Relaxed structures: F-43m ZnS(110) on R-3m CsICl2(01-12)

5 cells of ZnS(110) on 3 of CsICl2(01-12), with [001] along [01-1-1]; the film is strained by +1.4% and −1.5% in the plane and −0.2% along its normal. The learned potential PET-MAD placed the film on the substrate, for up to three pairs of terminations. DFT then relaxed up to 6 Å on each side of the interface, with the rest of the substrate held and the rest of the film rigid, and the same atoms of each slab alone.

The strained slab of F-43m ZnS(110) alone (50 S and 50 Zn atoms), relaxed in r2SCAN+rVV10:
100
Lattice="5.4435 0 0 0 18.7087 0 0 0 30.72" pbc="T T F"
S 3.682 3.678 6.712
S 3.684 7.42 6.712
S 3.683 11.162 6.714
S 3.683 14.905 6.713
S 3.685 18.648 6.712
Zn 2.602 1.809 7.287
Zn 2.603 5.551 7.288
Zn 2.603 9.292 7.288
Zn 2.604 13.034 7.289
Zn 2.604 16.777 7.29
Zn 4.937 3.677 8.645
Zn 4.939 7.418 8.645
Zn 4.938 11.162 8.646
Zn 4.938 14.902 8.645
Zn 4.939 18.644 8.645
S 0.871 1.806 8.753
S 0.872 5.546 8.754
S 0.871 9.291 8.754
S 0.872 13.032 8.755
S 0.873 16.773 8.755
S 3.614 3.673 10.607
S 3.615 7.415 10.607
S 3.614 11.156 10.607
S 3.614 14.897 10.607
S 3.615 18.641 10.606
Zn 2.234 1.803 10.651
Zn 2.235 5.544 10.652
Zn 2.234 9.285 10.652
Zn 2.235 13.027 10.652
Zn 2.235 16.769 10.652
S 0.873 1.795 12.519
Zn 4.944 3.666 12.519
S 0.873 5.537 12.519
Zn 4.944 7.407 12.519
S 0.873 9.278 12.519
Zn 4.944 11.149 12.519
S 0.873 13.02 12.519
Zn 4.944 14.891 12.519
S 0.873 16.762 12.519
Zn 4.944 18.633 12.519
Zn 2.222 1.795 14.414
S 3.594 3.666 14.414
Zn 2.222 5.537 14.414
S 3.594 7.408 14.414
Zn 2.222 9.278 14.414
S 3.594 11.149 14.414
Zn 2.222 13.02 14.414
S 3.594 14.891 14.414
Zn 2.222 16.762 14.414
S 3.594 18.633 14.414
S 0.873 1.795 16.309
Zn 4.944 3.666 16.309
S 0.873 5.537 16.309
Zn 4.944 7.407 16.309
S 0.873 9.278 16.309
Zn 4.944 11.149 16.309
S 0.873 13.02 16.309
Zn 4.944 14.891 16.309
S 0.873 16.762 16.309
Zn 4.944 18.633 16.309
Zn 2.222 1.795 18.204
S 3.594 3.666 18.204
Zn 2.222 5.537 18.204
S 3.594 7.408 18.204
Zn 2.222 9.278 18.204
S 3.594 11.149 18.204
Zn 2.222 13.02 18.204
S 3.594 14.891 18.204
Zn 2.222 16.762 18.204
S 3.594 18.633 18.204
S 0.889 1.802 20.117
Zn 4.953 3.673 20.07
S 0.889 5.543 20.117
Zn 4.953 7.414 20.07
S 0.889 9.285 20.117
Zn 4.953 11.156 20.07
S 0.889 13.027 20.117
Zn 4.953 14.898 20.07
S 0.889 16.769 20.117
Zn 4.953 18.64 20.07
S 3.59 3.677 21.969
S 3.59 7.419 21.969
S 3.59 11.161 21.969
S 3.59 14.903 21.969
S 3.59 18.644 21.969
Zn 2.212 1.806 22.077
Zn 2.212 5.548 22.077
Zn 2.212 9.29 22.077
Zn 2.212 13.032 22.077
Zn 2.212 16.773 22.077
Zn 5.32 3.679 23.433
Zn 5.32 7.421 23.433
Zn 5.32 11.163 23.433
Zn 5.32 14.904 23.433
Zn 5.32 18.646 23.433
S 0.959 1.808 24.008
S 0.959 5.549 24.008
S 0.959 9.291 24.008
S 0.959 13.033 24.008
S 0.959 16.774 24.008
